Relaxed crystal structures

La2AgPaO6 (P63/mmc), relaxed in r2SCAN:
{"group": "P6_3/mmc", "cell": {"a": 3.911, "c": 24.722}, "sites": [["La", "4f", "2/3", "1/3", 0.1283], ["Pa", "2a", 0, 0, 0], ["Ag", "2c", "1/3", "2/3", 0.25], ["O", "4f", "2/3", "1/3", 0.0258], ["O", "4e", 0, 0, 0.0876], ["O", "4f", "1/3", "2/3", 0.1677]]}

KLa2PaO6 (P-3m1), relaxed in r2SCAN:
{"group": "P-3m1", "cell": {"a": 3.865, "c": 12.443}, "sites": [["La", "2d", "2/3", "1/3", 0.2575], ["Pa", "1a", 0, 0, 0], ["K", "1b", 0, 0, 0.5], ["O", "2d", "2/3", "1/3", 0.0518], ["O", "2c", 0, 0, 0.1756], ["O", "2d", "1/3", "2/3", 0.3488]]}

KLa2PaO6 (P63/mmc), relaxed in r2SCAN:
{"group": "P6_3/mmc", "cell": {"a": 3.858, "c": 25.124}, "sites": [["La", "4f", "2/3", "1/3", 0.1278], ["Pa", "2a", 0, 0, 0], ["K", "2b", 0, 0, 0.25], ["O", "4f", "2/3", "1/3", 0.0257], ["O", "4e", 0, 0, 0.0871], ["O", "4f", "1/3", "2/3", 0.1732]]}

RbLa2PaO6 (P-3m1), relaxed in r2SCAN:
{"group": "P-3m1", "cell": {"a": 3.872, "c": 12.768}, "sites": [["La", "2d", "2/3", "1/3", 0.2505], ["Pa", "1a", 0, 0, 0], ["Rb", "1b", 0, 0, 0.5], ["O", "2d", "2/3", "1/3", 0.0504], ["O", "2c", 0, 0, 0.1709], ["O", "2d", "1/3", "2/3", 0.3393]]}

La2CuPaO6 (P63/mmc), relaxed in r2SCAN:
{"group": "P6_3/mmc", "cell": {"a": 3.922, "c": 23.711}, "sites": [["La", "4f", "2/3", "1/3", 0.1334], ["Pa", "2a", 0, 0, 0], ["Cu", "2c", "1/3", "2/3", 0.25], ["O", "4f", "2/3", "1/3", 0.0267], ["O", "4e", 0, 0, 0.0912], ["O", "4f", "1/3", "2/3", 0.1744]]}

La2HgThO6 (P63/mmc), relaxed in r2SCAN:
{"group": "P6_3/mmc", "cell": {"a": 3.96, "c": 25.803}, "sites": [["La", "4f", "2/3", "1/3", 0.1227], ["Th", "2a", 0, 0, 0], ["Hg", "2c", "1/3", "2/3", 0.25], ["O", "4f", "2/3", "1/3", 0.0305], ["O", "4e", 0, 0, 0.0952], ["O", "4f", "1/3", "2/3", 0.1739]]}

KLa2BiO6 (P-3m1), relaxed in r2SCAN:
{"group": "P-3m1", "cell": {"a": 3.844, "c": 12.407}, "sites": [["La", "2d", "2/3", "1/3", 0.2552], ["Bi", "1a", 0, 0, 0], ["K", "1b", 0, 0, 0.5], ["O", "2d", "2/3", "1/3", 0.0473], ["O", "2c", 0, 0, 0.1727], ["O", "2d", "1/3", "2/3", 0.3479]]}
